Relaxed surfaces of YHf3N4 (R-3m)

Miller indices refer to the conventional cell with roughly a = 3.2 Å, c = 32.2 Å. A slab's termination, or an adsorbate's site, needn't be the most stable one. Unless it was free, the lattice is the bulk crystal's, which may come from another functional.

A (0001) slab with Hf3N4 beyond the crystal's formula (Hf6N8Y), relaxed in r2SCAN:
15
Lattice="3.2482 0 0 -1.6241 2.813 0 0 0 33.639" pbc="T T F"
N 0 0 7.878
Hf 1.624 0.938 8.608
N 0 1.875 10.277
Hf 0 0 11.452
N 1.624 0.938 12.742
Hf 0 1.875 14.075
N 0 0 15.315
Y 1.624 0.938 16.819
N 0 1.875 18.324
Hf 0 0 19.563
N 1.624 0.938 20.897
Hf 0 1.875 22.187
N 0 0 23.362
Hf 1.624 0.938 25.031
N 0 1.875 25.761

A (0001) slab with Y beyond the crystal's formula (Hf3N4Y2), relaxed in r2SCAN:
9
Lattice="3.2482 0 0 -1.6241 2.813 0 0 0 25.9879" pbc="T T F"
Y 0 0 7.662
N 1.624 0.938 9.191
Hf 0 1.875 10.357
N 0 0 11.708
Hf 1.624 0.938 12.994
N 0 1.875 14.28
Hf 0 0 15.631
N 1.624 0.938 16.797
Y 0 1.875 18.326

A (0001) slab with Hf3N2 beyond the crystal's formula (Hf6N6Y), relaxed in r2SCAN:
13
Lattice="3.2482 0 0 -1.6241 2.813 0 0 0 31.1839" pbc="T T F"
Hf 0 0 7.684
N 1.624 0.938 8.977
Hf 0 1.875 10.187
N 0 0 11.539
Hf 1.624 0.938 12.861
N 0 1.875 14.046
Y 0 0 15.592
N 1.624 0.938 17.138
Hf 0 1.875 18.323
N 0 0 19.645
Hf 1.624 0.938 20.996
N 0 1.875 22.207
Hf 0 0 23.5
